Relaxed structures: Si/Si0.125Ge0.875 on Si0.5Ge0.5(001)

Each layer is strained to the substrate's lattice, and an alloy is one quasirandom cell.

A superlattice of the two layers (Ge41Si55), relaxed in r2SCAN:
96
Lattice="7.8362 0 0 0 7.8362 0 0 0 33.0769" pbc="T T T"
Si 3.917 0.024 0.671
Si 0.006 3.919 0.679
Si 3.911 3.895 0.65
Si 0 7.835 0.69
Si 1.963 0.003 2.01
Si 5.873 0.003 2.008
Si 1.965 3.915 2.004
Si 5.871 3.915 1.992
Si 1.959 1.96 3.346
Si 5.876 1.962 3.342
Si 1.963 5.876 3.34
Si 5.873 5.874 3.336
Si 3.919 1.96 4.681
Si 7.835 1.96 4.68
Si 3.919 5.876 4.68
Si 7.835 5.876 4.673
Si 3.919 -0.001 6.016
Si 0 3.919 6.015
Si 3.918 3.918 6.017
Si -0.001 7.835 6.014
Si 1.959 0 7.353
Si 5.877 -0.001 7.353
Si 1.959 3.918 7.353
Si 5.877 3.918 7.353
Si 1.96 1.96 8.69
Si 5.877 1.959 8.689
Si 1.96 5.876 8.69
Si 5.877 5.876 8.689
Si -0.001 1.96 10.025
Si 3.919 1.961 10.029
Si -0.001 5.876 10.025
Si 3.919 5.875 10.028
Si 0 0 11.358
Si 3.92 3.918 11.371
Si 7.834 3.918 11.364
Si 3.919 7.835 11.361
Si 1.955 3.919 12.702
Si 5.882 3.919 12.712
Si 1.958 7.834 12.693
Si 5.879 7.834 12.695
Si 5.884 1.949 14.039
Si 1.953 1.954 14.03
Si 1.953 5.881 14.036
Si 5.885 5.887 14.046
Si 0.005 1.931 15.378
Si 3.914 1.952 15.352
Si 0.005 5.905 15.388
Si 3.914 5.883 15.355
Ge 3.891 0.002 16.745
Ge 0.001 3.912 16.732
Ge 3.917 3.916 16.719
Si 0.026 0.007 16.756
Si 1.937 0.006 18.138
Ge 5.901 0.006 18.138
Ge 1.964 3.913 18.161
Ge 5.873 3.913 18.162
Ge 1.956 5.91 19.548
Ge 1.983 1.927 19.573
Ge 5.853 1.954 19.597
Ge 5.88 5.883 19.573
Ge 0.004 1.956 20.995
Si 3.913 1.952 20.991
Ge 0.005 5.881 21.003
Ge 3.913 5.885 20.992
Ge 0 0.007 22.435
Ge 3.918 0.029 22.404
Ge 0.005 3.912 22.429
Ge 3.914 3.891 22.399
Ge 1.968 0.01 23.852
Ge 5.868 0.01 23.852
Ge 1.964 3.909 23.858
Ge 5.872 3.909 23.857
Ge 1.983 1.956 25.304
Ge 5.854 1.951 25.31
Ge 1.959 5.881 25.274
Ge 5.878 5.886 25.28
Ge 0.004 1.928 26.727
Si 3.915 1.954 26.703
Ge 0.005 5.909 26.727
Ge 3.914 5.882 26.703
Si 0.026 0.005 28.147
Ge 3.891 0.028 28.119
Ge 0 3.914 28.127
Ge 3.918 3.89 28.097
Si 1.942 0.01 29.519
Ge 5.896 0.01 29.518
Ge 1.968 3.908 29.544
Ge 5.868 3.908 29.545
Ge 1.96 5.91 30.925
Ge 5.874 5.884 30.95
Ge 1.982 1.925 30.96
Ge 5.852 1.952 30.985
Si 3.912 1.947 32.38
Ge 0.005 1.954 32.389
Ge 0.005 5.882 32.379
Ge 3.912 5.889 32.379
